Relaxed structures from a DFT study of an adlayer of Cp on Si-terminated C49-TiSi2(021) (axes a < c < b)

They can include metastable forms and reference structures, such as a clean host or a free molecule. Learned potentials proposed many of the starting structures, and made any amorphous part.

A slab (C10H10Si60Ti30), relaxed in rev-vdW-DF2 with the first 50 atoms held:
110
Lattice="11.7086 0 0 -1.6479 11.592 0 0 0 27.5" pbc="T T F"
Si 1.822 2.099 6
Si 10.859 4.418 6
Si 8.188 6.736 6
Si 5.517 9.055 6
Si 2.845 11.373 6
Si 8.806 2.053 6.371
Si 6.135 4.371 6.371
Si 3.464 6.689 6.371
Si 0.793 9.008 6.371
Si 9.83 11.326 6.371
Ti 7.108 0.096 7.026
Ti 4.437 2.414 7.026
Ti 1.766 4.732 7.026
Ti -0.906 7.051 7.026
Ti 8.132 9.369 7.026
Ti 11.299 2.226 7.299
Ti 8.627 4.544 7.299
Ti 5.956 6.863 7.299
Ti 3.285 9.181 7.299
Ti 0.614 11.499 7.299
Si 9.6 0.269 7.954
Si 6.929 2.587 7.954
Si 4.258 4.906 7.954
Si 1.586 7.224 7.954
Si -1.085 9.543 7.954
Si 4.876 0.222 8.325
Si 2.205 2.541 8.325
Si -0.466 4.859 8.325
Si 8.571 7.177 8.325
Si 5.9 9.496 8.325
Si 0.732 0.844 9.162
Si 9.77 3.162 9.162
Si 7.098 5.481 9.162
Si 4.427 7.799 9.162
Si 1.756 10.117 9.162
Si 7.717 0.797 9.533
Si 5.045 3.115 9.533
Si 2.374 5.434 9.533
Si -0.297 7.752 9.533
Si 8.74 10.07 9.533
Ti 3.347 1.158 10.188
Ti 0.676 3.477 10.188
Ti 9.713 5.795 10.188
Ti 7.042 8.114 10.188
Ti 4.371 10.432 10.188
Ti 10.209 0.97 10.46
Ti 7.538 3.289 10.46
Ti 4.866 5.607 10.46
Ti 2.195 7.926 10.46
Ti -0.476 10.244 10.46
Si 3.182 3.652 11.126
Si 0.498 5.978 11.133
Si 9.54 8.29 11.134
Si 6.862 10.619 11.125
Si 5.848 1.345 11.179
Si 1.141 1.326 11.489
Si 10.146 3.61 11.481
Si 7.484 5.912 11.482
Si 4.846 8.268 11.489
Si 2.143 10.565 11.473
Si 8.695 1.926 12.329
Si 6.02 4.227 12.317
Si 3.367 6.57 12.309
Si 0.691 8.893 12.303
Si 9.725 11.217 12.309
Si 1.308 4.162 12.756
Si 10.306 6.478 12.84
Si 7.617 8.836 12.771
Si 3.923 1.838 12.919
Si 4.962 11.097 12.873
Ti 11.278 2.186 13.307
Ti 8.566 4.477 13.34
Ti 5.913 6.821 13.31
Ti 3.255 9.093 13.277
Ti 0.521 11.454 13.276
Ti 3.776 4.384 13.596
Ti 1.132 6.723 13.579
Ti 10.182 9.022 13.574
Ti 7.502 11.312 13.591
Ti 6.496 2.066 13.726
Si -0.573 4.677 14.26
Si 8.4 7.041 14.252
Si 2.974 11.525 14.257
Si 2.052 2.502 14.358
Si 5.852 9.348 14.363
Si 9.013 2.139 14.623
Si 6.183 4.545 14.608
Si 3.555 6.803 14.623
Si 0.927 9.178 14.599
Si 9.927 11.433 14.625
C 9.302 5.338 16.041
H 7.197 0.341 16.064
H 8.594 4.515 16.117
C 4.939 0.134 16.19
C 6.245 0.84 16.218
C 10.746 5.186 16.218
C 8.934 6.747 16.209
H 3.273 10.693 16.566
C 6.037 2.112 16.722
H -0.597 4.282 16.724
C -0.508 6.511 16.694
H 7.984 6.976 16.71
C 10.174 7.395 16.69
C 3.989 1.091 16.785
H 2.927 0.892 16.919
H 6.818 2.843 16.922
H 10.239 8.453 16.945
H 0.528 6.735 16.953
C 4.644 2.259 17.065
H 4.189 3.171 17.448

A slab (C15H15Si60Ti30), relaxed in rev-vdW-DF2 with the first 50 atoms held:
120
Lattice="11.7086 0 0 -1.6479 11.592 0 0 0 27.5" pbc="T T F"
Si 1.822 2.099 6
Si 10.859 4.418 6
Si 8.188 6.736 6
Si 5.517 9.055 6
Si 2.845 11.373 6
Si 8.806 2.053 6.371
Si 6.135 4.371 6.371
Si 3.464 6.689 6.371
Si 0.793 9.008 6.371
Si 9.83 11.326 6.371
Ti 7.108 0.096 7.026
Ti 4.437 2.414 7.026
Ti 1.766 4.732 7.026
Ti -0.906 7.051 7.026
Ti 8.132 9.369 7.026
Ti 11.299 2.226 7.299
Ti 8.627 4.544 7.299
Ti 5.956 6.863 7.299
Ti 3.285 9.181 7.299
Ti 0.614 11.499 7.299
Si 9.6 0.269 7.954
Si 6.929 2.587 7.954
Si 4.258 4.906 7.954
Si 1.586 7.224 7.954
Si -1.085 9.543 7.954
Si 4.876 0.222 8.325
Si 2.205 2.541 8.325
Si -0.466 4.859 8.325
Si 8.571 7.177 8.325
Si 5.9 9.496 8.325
Si 0.732 0.844 9.162
Si 9.77 3.162 9.162
Si 7.098 5.481 9.162
Si 4.427 7.799 9.162
Si 1.756 10.117 9.162
Si 7.717 0.797 9.533
Si 5.045 3.115 9.533
Si 2.374 5.434 9.533
Si -0.297 7.752 9.533
Si 8.74 10.07 9.533
Ti 3.347 1.158 10.188
Ti 0.676 3.477 10.188
Ti 9.713 5.795 10.188
Ti 7.042 8.114 10.188
Ti 4.371 10.432 10.188
Ti 10.209 0.97 10.46
Ti 7.538 3.289 10.46
Ti 4.866 5.607 10.46
Ti 2.195 7.926 10.46
Ti -0.476 10.244 10.46
Si 3.182 3.648 11.142
Si 6.875 10.62 11.146
Si 5.849 1.346 11.179
Si 0.487 5.984 11.152
Si 9.557 8.297 11.197
Si 1.125 1.272 11.44
Si 10.133 3.629 11.446
Si 7.483 5.915 11.475
Si 4.846 8.28 11.473
Si 2.132 10.544 11.467
Si 8.657 1.908 12.291
Si 6.025 4.24 12.334
Si 3.358 6.566 12.291
Si 0.664 8.866 12.332
Si 9.72 11.179 12.339
Si 1.249 4.144 12.8
Si 3.947 1.831 12.93
Si 7.666 8.796 12.913
Si 4.958 11.13 12.909
Si 10.313 6.466 13.003
Ti 11.208 2.15 13.078
Ti 0.523 11.441 13.24
Ti 8.596 4.436 13.3
Ti 5.867 6.844 13.256
Ti 3.28 9.081 13.259
Ti 3.799 4.393 13.56
Ti 1.155 6.699 13.577
Ti 7.522 11.347 13.611
Ti 6.484 2.098 13.715
Ti 10.21 9.095 13.773
Si 1.908 2.32 14.227
Si -0.589 4.46 14.334
Si 8.278 6.871 14.297
Si 5.816 9.396 14.341
Si 2.949 11.48 14.267
Si 9.018 2.179 14.594
Si 6.262 4.63 14.625
Si 3.56 6.782 14.606
Si 1.037 9.192 14.617
Si 11.601 0.1 14.737
C 1.152 2.584 16.002
H 4.651 2.574 16.007
H -0.795 7.255 16.012
C 0.13 3.772 16.12
C 4.738 0.304 16.19
C 5.261 1.693 16.187
C 8.646 7.124 16.216
C 9.98 7.78 16.195
C 0.34 1.305 16.377
H 3.717 0.15 16.567
H 0.58 4.65 16.606
H 8.599 6.102 16.621
C 6.551 1.675 16.688
C 9.841 9.067 16.682
H 1.946 2.741 16.754
C 7.757 8.125 16.837
C 4.165 11.1 16.81
H 7.174 2.551 16.853
C 10.719 3.181 16.897
H -1.047 9.762 16.853
H 0.923 0.606 17
C 10.845 1.835 17.045
H 6.693 7.97 17.008
H 4.112 10.024 16.966
C 6.881 0.322 17.067
C 8.466 9.266 17.08
H 9.889 3.773 17.29
H 7.845 0.003 17.458
H 8.065 10.198 17.473
H 10.125 1.207 17.574

A slab (C15H15Si60Ti30), relaxed in rev-vdW-DF2 with the first 50 atoms held:
120
Lattice="11.7086 0 0 -1.6479 11.592 0 0 0 27.5" pbc="T T F"
Si 1.822 2.099 6
Si 10.859 4.418 6
Si 8.188 6.736 6
Si 5.517 9.055 6
Si 2.845 11.373 6
Si 8.806 2.053 6.371
Si 6.135 4.371 6.371
Si 3.464 6.689 6.371
Si 0.793 9.008 6.371
Si 9.83 11.326 6.371
Ti 7.108 0.096 7.026
Ti 4.437 2.414 7.026
Ti 1.766 4.732 7.026
Ti -0.906 7.051 7.026
Ti 8.132 9.369 7.026
Ti 11.299 2.226 7.299
Ti 8.627 4.544 7.299
Ti 5.956 6.863 7.299
Ti 3.285 9.181 7.299
Ti 0.614 11.499 7.299
Si 9.6 0.269 7.954
Si 6.929 2.587 7.954
Si 4.258 4.906 7.954
Si 1.586 7.224 7.954
Si -1.085 9.543 7.954
Si 4.876 0.222 8.325
Si 2.205 2.541 8.325
Si -0.466 4.859 8.325
Si 8.571 7.177 8.325
Si 5.9 9.496 8.325
Si 0.732 0.844 9.162
Si 9.77 3.162 9.162
Si 7.098 5.481 9.162
Si 4.427 7.799 9.162
Si 1.756 10.117 9.162
Si 7.717 0.797 9.533
Si 5.045 3.115 9.533
Si 2.374 5.434 9.533
Si -0.297 7.752 9.533
Si 8.74 10.07 9.533
Ti 3.347 1.158 10.188
Ti 0.676 3.477 10.188
Ti 9.713 5.795 10.188
Ti 7.042 8.114 10.188
Ti 4.371 10.432 10.188
Ti 10.209 0.97 10.46
Ti 7.538 3.289 10.46
Ti 4.866 5.607 10.46
Ti 2.195 7.926 10.46
Ti -0.476 10.244 10.46
Si 3.172 3.656 11.133
Si 6.866 10.613 11.132
Si 5.846 1.346 11.166
Si 0.504 5.982 11.163
Si 9.547 8.3 11.175
Si 1.14 1.302 11.471
Si 10.146 3.597 11.462
Si 7.469 5.912 11.461
Si 4.83 8.269 11.468
Si 2.124 10.548 11.466
Si 8.682 1.913 12.319
Si 6.004 4.216 12.31
Si 3.346 6.555 12.295
Si 0.67 8.867 12.336
Si 9.709 11.173 12.292
Si 1.258 4.144 12.85
Si 4.947 11.119 12.831
Si 3.94 1.826 12.874
Si 7.617 8.791 12.874
Si 10.301 6.471 12.951
Ti 11.273 2.134 13.238
Ti 5.864 6.806 13.235
Ti 8.539 4.458 13.264
Ti 3.261 9.095 13.259
Ti 0.511 11.451 13.275
Ti 3.786 4.368 13.602
Ti 1.167 6.695 13.647
Ti 7.485 11.334 13.592
Ti 6.492 2.068 13.706
Ti 10.172 9.028 13.71
Si 2.103 2.418 14.33
Si 10.999 4.535 14.265
Si 8.271 6.91 14.262
Si 5.764 9.391 14.321
Si 2.963 11.519 14.255
Si 9.01 2.223 14.607
Si 6.239 4.561 14.599
Si 3.629 6.817 14.591
Si 0.99 9.213 14.619
Si 9.91 11.489 14.583
H 7.215 0.318 16.004
H 0.891 6.774 16.062
H -0.923 7.581 16.115
C 4.956 0.154 16.181
C 6.277 0.834 16.186
C -0.431 4.891 16.2
C 8.529 7.239 16.191
C 0.795 5.714 16.338
C 9.801 8.006 16.262
H 10.329 5.366 16.484
H 8.528 6.22 16.613
H 3.278 10.716 16.565
C 6.108 2.108 16.696
C 4.04 1.13 16.796
C 7.529 8.146 16.783
C 9.531 9.249 16.796
H 2.976 0.952 16.943
H 6.907 2.826 16.873
C -0.117 3.648 16.927
H 6.477 7.891 16.903
H 10.903 2.811 17.032
C 1.738 4.984 17.016
H 10.275 10.014 17.012
C 4.725 2.281 17.069
C 8.129 9.329 17.117
H 2.759 5.304 17.222
C 1.17 3.714 17.389
H 4.301 3.202 17.466
H 7.63 10.204 17.53
H 1.69 2.936 17.946

A slab (C15H15Si60Ti30), relaxed in rev-vdW-DF2 with the first 50 atoms held:
120
Lattice="11.7086 0 0 -1.6479 11.592 0 0 0 27.5" pbc="T T F"
Si 1.822 2.099 6
Si 10.859 4.418 6
Si 8.188 6.736 6
Si 5.517 9.055 6
Si 2.845 11.373 6
Si 8.806 2.053 6.371
Si 6.135 4.371 6.371
Si 3.464 6.689 6.371
Si 0.793 9.008 6.371
Si 9.83 11.326 6.371
Ti 7.108 0.096 7.026
Ti 4.437 2.414 7.026
Ti 1.766 4.732 7.026
Ti -0.906 7.051 7.026
Ti 8.132 9.369 7.026
Ti 11.299 2.226 7.299
Ti 8.627 4.544 7.299
Ti 5.956 6.863 7.299
Ti 3.285 9.181 7.299
Ti 0.614 11.499 7.299
Si 9.6 0.269 7.954
Si 6.929 2.587 7.954
Si 4.258 4.906 7.954
Si 1.586 7.224 7.954
Si -1.085 9.543 7.954
Si 4.876 0.222 8.325
Si 2.205 2.541 8.325
Si -0.466 4.859 8.325
Si 8.571 7.177 8.325
Si 5.9 9.496 8.325
Si 0.732 0.844 9.162
Si 9.77 3.162 9.162
Si 7.098 5.481 9.162
Si 4.427 7.799 9.162
Si 1.756 10.117 9.162
Si 7.717 0.797 9.533
Si 5.045 3.115 9.533
Si 2.374 5.434 9.533
Si -0.297 7.752 9.533
Si 8.74 10.07 9.533
Ti 3.347 1.158 10.188
Ti 0.676 3.477 10.188
Ti 9.713 5.795 10.188
Ti 7.042 8.114 10.188
Ti 4.371 10.432 10.188
Ti 10.209 0.97 10.46
Ti 7.538 3.289 10.46
Ti 4.866 5.607 10.46
Ti 2.195 7.926 10.46
Ti -0.476 10.244 10.46
Si 3.172 3.655 11.141
Si 9.541 8.291 11.134
Si 6.866 10.613 11.135
Si 5.845 1.35 11.164
Si 0.514 5.977 11.164
Si 1.15 1.325 11.466
Si 10.146 3.601 11.464
Si 7.461 5.919 11.469
Si 4.81 8.22 11.469
Si 2.137 10.553 11.464
Si 8.694 1.926 12.327
Si 6.002 4.208 12.301
Si 3.321 6.535 12.301
Si 0.683 8.878 12.326
Si 9.726 11.206 12.279
Si 7.632 8.794 12.831
Si 3.944 1.829 12.886
Si 1.255 4.162 12.886
Si 10.346 6.464 12.852
Si 4.944 11.153 12.853
Ti 11.285 2.131 13.243
Ti 0.521 11.473 13.242
Ti 8.535 4.49 13.272
Ti 5.89 6.787 13.325
Ti 3.245 9.082 13.272
Ti 3.795 4.373 13.612
Ti 10.175 9.042 13.555
Ti 7.52 11.346 13.556
Ti 6.51 2.048 13.698
Ti 1.11 6.735 13.698
Si 8.401 6.965 14.236
Si 5.714 9.298 14.239
Si 2.099 2.419 14.33
Si 10.976 4.531 14.263
Si 2.94 11.505 14.262
Si 9.044 2.222 14.619
Si 6.25 4.479 14.592
Si 3.554 6.818 14.591
Si 0.927 9.269 14.618
Si 9.942 11.455 14.583
C 6.584 7.592 15.915
H 7.218 0.278 15.987
H -0.751 7.192 15.977
C 8.053 7.431 16.141
C 6.226 9.026 16.145
C 4.951 0.129 16.187
C 6.282 0.79 16.185
C -0.571 4.928 16.186
C -0.109 6.34 16.179
H 5.896 6.804 16.211
H 10.126 4.728 16.57
H 3.251 10.691 16.57
C 6.136 2.064 16.701
C 1.172 6.383 16.695
H 8.356 6.538 16.712
C 8.49 8.747 16.672
H 5.303 9.207 16.719
C 7.474 9.636 16.674
C 4.054 1.115 16.816
C 0.535 4.186 16.818
H 6.947 2.769 16.872
H 1.752 7.288 16.862
H 2.99 0.952 16.975
H 0.528 3.11 16.981
H 9.516 8.964 16.976
H 7.552 10.681 16.979
C 4.759 2.254 17.089
C 1.56 5.05 17.088
H 4.351 3.178 17.495
H 2.533 4.782 17.496

A slab (C15H15Si60Ti30), relaxed in rev-vdW-DF2 with the first 50 atoms held:
120
Lattice="11.7086 0 0 -1.6479 11.592 0 0 0 27.5" pbc="T T F"
Si 1.822 2.099 6
Si 10.859 4.418 6
Si 8.188 6.736 6
Si 5.517 9.055 6
Si 2.845 11.373 6
Si 8.806 2.053 6.371
Si 6.135 4.371 6.371
Si 3.464 6.689 6.371
Si 0.793 9.008 6.371
Si 9.83 11.326 6.371
Ti 7.108 0.096 7.026
Ti 4.437 2.414 7.026
Ti 1.766 4.732 7.026
Ti -0.906 7.051 7.026
Ti 8.132 9.369 7.026
Ti 11.299 2.226 7.299
Ti 8.627 4.544 7.299
Ti 5.956 6.863 7.299
Ti 3.285 9.181 7.299
Ti 0.614 11.499 7.299
Si 9.6 0.269 7.954
Si 6.929 2.587 7.954
Si 4.258 4.906 7.954
Si 1.586 7.224 7.954
Si -1.085 9.543 7.954
Si 4.876 0.222 8.325
Si 2.205 2.541 8.325
Si -0.466 4.859 8.325
Si 8.571 7.177 8.325
Si 5.9 9.496 8.325
Si 0.732 0.844 9.162
Si 9.77 3.162 9.162
Si 7.098 5.481 9.162
Si 4.427 7.799 9.162
Si 1.756 10.117 9.162
Si 7.717 0.797 9.533
Si 5.045 3.115 9.533
Si 2.374 5.434 9.533
Si -0.297 7.752 9.533
Si 8.74 10.07 9.533
Ti 3.347 1.158 10.188
Ti 0.676 3.477 10.188
Ti 9.713 5.795 10.188
Ti 7.042 8.114 10.188
Ti 4.371 10.432 10.188
Ti 10.209 0.97 10.46
Ti 7.538 3.289 10.46
Ti 4.866 5.607 10.46
Ti 2.195 7.926 10.46
Ti -0.476 10.244 10.46
Si 3.173 3.656 11.134
Si 6.866 10.612 11.131
Si 5.848 1.343 11.166
Si 0.509 5.985 11.174
Si 9.544 8.294 11.162
Si 1.146 1.31 11.464
Si 10.144 3.595 11.46
Si 7.471 5.913 11.464
Si 4.824 8.261 11.475
Si 2.129 10.545 11.466
Si 8.687 1.911 12.326
Si 6.007 4.212 12.304
Si 3.328 6.548 12.296
Si 0.671 8.87 12.337
Si 9.713 11.191 12.291
Si 4.945 11.113 12.831
Si 3.948 1.827 12.872
Si 1.26 4.155 12.869
Si 10.306 6.468 12.945
Si 7.606 8.786 12.859
Ti 11.276 2.126 13.225
Ti 8.541 4.458 13.265
Ti 5.871 6.803 13.25
Ti 3.254 9.086 13.277
Ti 0.519 11.463 13.256
Ti 3.797 4.367 13.6
Ti 10.15 9.051 13.634
Ti 7.488 11.322 13.595
Ti 6.502 2.059 13.706
Ti 1.139 6.718 13.718
Si 2.107 2.411 14.32
Si 11.002 4.503 14.267
Si 8.305 6.914 14.263
Si 5.767 9.391 14.33
Si 2.957 11.522 14.256
Si 9.038 2.216 14.617
Si 6.248 4.534 14.592
Si 3.613 6.796 14.586
Si 0.951 9.252 14.62
Si 9.93 11.501 14.588
H 7.222 0.282 15.978
H -0.481 7.12 16.033
H 10.227 8.825 16.144
C 4.962 0.153 16.18
C 6.294 0.812 16.174
C -0.413 4.844 16.184
C 0.114 6.235 16.211
C 8.557 7.239 16.213
C 9.186 8.572 16.384
H 9.149 6.366 16.519
H 10.295 4.678 16.616
H 3.272 10.714 16.562
C 6.153 2.083 16.699
C 4.069 1.137 16.818
C 0.657 4.043 16.807
C 1.382 6.213 16.756
H 6.965 2.786 16.872
H 6.513 6.568 16.943
C 7.246 7.37 16.875
H 3.005 0.975 16.984
H 0.596 2.967 16.963
H 1.994 7.091 16.955
C 8.292 9.401 17.012
C 4.779 2.272 17.096
C 1.706 4.859 17.126
H 8.444 10.459 17.224
C 7.1 8.655 17.323
H 4.38 3.192 17.518
H 2.651 4.546 17.565
H 6.223 9.062 17.826

A slab (C20H20Si60Ti30), relaxed in rev-vdW-DF2 with the first 50 atoms held:
130
Lattice="11.7086 0 0 -1.6479 11.592 0 0 0 27.5" pbc="T T F"
Si 1.822 2.099 6
Si 10.859 4.418 6
Si 8.188 6.736 6
Si 5.517 9.055 6
Si 2.845 11.373 6
Si 8.806 2.053 6.371
Si 6.135 4.371 6.371
Si 3.464 6.689 6.371
Si 0.793 9.008 6.371
Si 9.83 11.326 6.371
Ti 7.108 0.096 7.026
Ti 4.437 2.414 7.026
Ti 1.766 4.732 7.026
Ti -0.906 7.051 7.026
Ti 8.132 9.369 7.026
Ti 11.299 2.226 7.299
Ti 8.627 4.544 7.299
Ti 5.956 6.863 7.299
Ti 3.285 9.181 7.299
Ti 0.614 11.499 7.299
Si 9.6 0.269 7.954
Si 6.929 2.587 7.954
Si 4.258 4.906 7.954
Si 1.586 7.224 7.954
Si -1.085 9.543 7.954
Si 4.876 0.222 8.325
Si 2.205 2.541 8.325
Si -0.466 4.859 8.325
Si 8.571 7.177 8.325
Si 5.9 9.496 8.325
Si 0.732 0.844 9.162
Si 9.77 3.162 9.162
Si 7.098 5.481 9.162
Si 4.427 7.799 9.162
Si 1.756 10.117 9.162
Si 7.717 0.797 9.533
Si 5.045 3.115 9.533
Si 2.374 5.434 9.533
Si -0.297 7.752 9.533
Si 8.74 10.07 9.533
Ti 3.347 1.158 10.188
Ti 0.676 3.477 10.188
Ti 9.713 5.795 10.188
Ti 7.042 8.114 10.188
Ti 4.371 10.432 10.188
Ti 10.209 0.97 10.46
Ti 7.538 3.289 10.46
Ti 4.866 5.607 10.46
Ti 2.195 7.926 10.46
Ti -0.476 10.244 10.46
Si 3.183 3.655 11.143
Si 6.874 10.619 11.149
Si 5.848 1.345 11.18
Si 0.495 5.987 11.151
Si 9.556 8.295 11.196
Si 1.124 1.268 11.44
Si 10.131 3.628 11.447
Si 7.477 5.912 11.475
Si 4.842 8.273 11.476
Si 2.131 10.54 11.468
Si 8.652 1.904 12.294
Si 6.012 4.234 12.325
Si 3.364 6.572 12.307
Si 0.66 8.855 12.324
Si 9.715 11.173 12.339
Si 1.248 4.145 12.81
Si 3.937 1.83 12.94
Si 7.663 8.794 12.917
Si 4.955 11.128 12.915
Si 10.317 6.452 13.013
Ti 11.202 2.141 13.071
Ti 0.519 11.433 13.237
Ti 8.588 4.431 13.296
Ti 5.869 6.838 13.252
Ti 3.273 9.082 13.252
Ti 3.786 4.41 13.573
Ti 1.174 6.691 13.587
Ti 7.515 11.338 13.619
Ti 6.472 2.103 13.715
Ti 10.213 9.084 13.771
Si 1.886 2.305 14.219
Si -0.606 4.432 14.329
Si 8.289 6.876 14.291
Si 5.793 9.367 14.333
Si 2.949 11.481 14.268
Si 9.012 2.174 14.596
Si 6.257 4.632 14.608
Si 1.04 9.187 14.602
Si 11.599 0.09 14.736
Si 3.51 6.73 14.754
C 1.145 2.576 15.996
H 4.599 2.591 15.985
H -0.765 7.271 16.009
C 0.117 3.756 16.11
C 4.718 0.323 16.192
C 5.222 1.72 16.174
C 8.68 7.094 16.214
C 10 7.777 16.194
C 0.344 1.295 16.379
H 3.696 0.161 16.564
H 0.568 4.64 16.584
H 8.655 6.064 16.598
C 6.511 1.725 16.676
H 1.943 2.748 16.739
C 3.792 7.043 16.735
C 9.837 9.057 16.694
H 7.124 2.611 16.83
H 4.529 7.856 16.771
C 4.152 11.145 16.831
C 10.713 3.163 16.894
C 7.777 8.068 16.856
H -1.067 9.77 16.863
H 0.933 0.596 16.998
H 6.721 7.884 17.047
H 4.108 10.073 17.016
C 6.857 0.382 17.078
C 10.85 1.819 17.052
H 5.131 5.24 17.109
H 1.873 8.203 17.13
C 8.461 9.223 17.102
H 9.881 3.752 17.288
C 4.168 5.721 17.272
C 2.444 7.289 17.283
H 7.824 0.082 17.479
H 8.04 10.142 17.509
H 10.139 1.188 17.59
C 3.107 5.206 17.97
C 2.039 6.18 17.979
H 3.072 4.229 18.45
H 1.075 6.054 18.474

A slab (C20H20Si60Ti30), relaxed in rev-vdW-DF2 with the first 50 atoms held:
130
Lattice="11.7086 0 0 -1.6479 11.592 0 0 0 27.5" pbc="T T F"
Si 1.822 2.099 6
Si 10.859 4.418 6
Si 8.188 6.736 6
Si 5.517 9.055 6
Si 2.845 11.373 6
Si 8.806 2.053 6.371
Si 6.135 4.371 6.371
Si 3.464 6.689 6.371
Si 0.793 9.008 6.371
Si 9.83 11.326 6.371
Ti 7.108 0.096 7.026
Ti 4.437 2.414 7.026
Ti 1.766 4.732 7.026
Ti -0.906 7.051 7.026
Ti 8.132 9.369 7.026
Ti 11.299 2.226 7.299
Ti 8.627 4.544 7.299
Ti 5.956 6.863 7.299
Ti 3.285 9.181 7.299
Ti 0.614 11.499 7.299
Si 9.6 0.269 7.954
Si 6.929 2.587 7.954
Si 4.258 4.906 7.954
Si 1.586 7.224 7.954
Si -1.085 9.543 7.954
Si 4.876 0.222 8.325
Si 2.205 2.541 8.325
Si -0.466 4.859 8.325
Si 8.571 7.177 8.325
Si 5.9 9.496 8.325
Si 0.732 0.844 9.162
Si 9.77 3.162 9.162
Si 7.098 5.481 9.162
Si 4.427 7.799 9.162
Si 1.756 10.117 9.162
Si 7.717 0.797 9.533
Si 5.045 3.115 9.533
Si 2.374 5.434 9.533
Si -0.297 7.752 9.533
Si 8.74 10.07 9.533
Ti 3.347 1.158 10.188
Ti 0.676 3.477 10.188
Ti 9.713 5.795 10.188
Ti 7.042 8.114 10.188
Ti 4.371 10.432 10.188
Ti 10.209 0.97 10.46
Ti 7.538 3.289 10.46
Ti 4.866 5.607 10.46
Ti 2.195 7.926 10.46
Ti -0.476 10.244 10.46
Si 3.181 3.663 11.141
Si 9.547 8.292 11.147
Si 5.865 1.342 11.195
Si 0.498 5.987 11.181
Si 6.861 10.624 11.153
Si 7.5 5.9 11.444
Si 4.785 8.268 11.443
Si 1.142 1.315 11.476
Si 10.141 3.583 11.476
Si 2.126 10.549 11.473
Si 8.675 1.9 12.334
Si 6.024 4.218 12.342
Si 3.315 6.544 12.285
Si 0.662 8.86 12.323
Si 9.722 11.201 12.289
Si 7.607 8.779 12.827
Si 3.963 1.843 12.909
Si 1.266 4.166 12.86
Si 10.289 6.473 13.012
Si 4.977 11.087 13.021
Ti 5.863 6.776 13.055
Ti 11.29 2.129 13.268
Ti 8.527 4.471 13.268
Ti 3.224 9.078 13.287
Ti 0.528 11.468 13.254
Ti 3.82 4.392 13.604
Ti 10.147 9.052 13.571
Ti 7.551 11.332 13.593
Ti 1.162 6.72 13.709
Ti 6.508 2.132 13.781
Si 2.101 2.426 14.328
Si 10.984 4.537 14.261
Si 8.221 6.945 14.261
Si 5.707 9.05 14.31
Si 2.949 11.526 14.284
Si 9.037 2.209 14.629
Si 3.706 6.836 14.583
Si 0.889 9.232 14.611
Si 6.24 4.744 14.741
Si 9.904 11.392 14.714
H 7.224 0.356 16.029
H 1.896 5.013 16.016
C 7.423 7.256 16.018
C 6.376 8.423 16.106
C 4.959 0.161 16.211
C 6.274 0.853 16.205
C -0.362 4.819 16.177
C 0.948 5.514 16.191
C 6.628 5.966 16.394
H -0.393 3.797 16.574
H 6.788 9.313 16.604
H 3.288 10.723 16.596
C 6.097 2.132 16.702
C 0.755 6.796 16.671
C -1.535 11.549 16.741
C 4.042 1.131 16.839
C 10.411 5.789 16.764
H 8.199 7.441 16.78
H 6.897 2.849 16.879
H 9.356 5.581 16.923
H 1.542 7.526 16.851
C 5.249 7.816 16.862
H -0.565 11.045 16.854
H 2.983 0.947 17.012
H 0.728 2.112 17.006
H 7.203 5.276 17.035
C 5.403 6.474 17.031
C -0.638 6.958 17.022
C 4.715 2.291 17.093
H 8.759 9.814 17.114
C -0.036 1.351 17.157
H 4.403 8.396 17.238
C 8.949 10.881 17.213
H -1.075 7.876 17.417
H 4.279 3.208 17.489
H 4.685 5.835 17.552
C 9.754 0.238 17.737
C 10.424 1.518 17.707
H 8.748 0.067 18.122
H 10.002 2.453 18.076
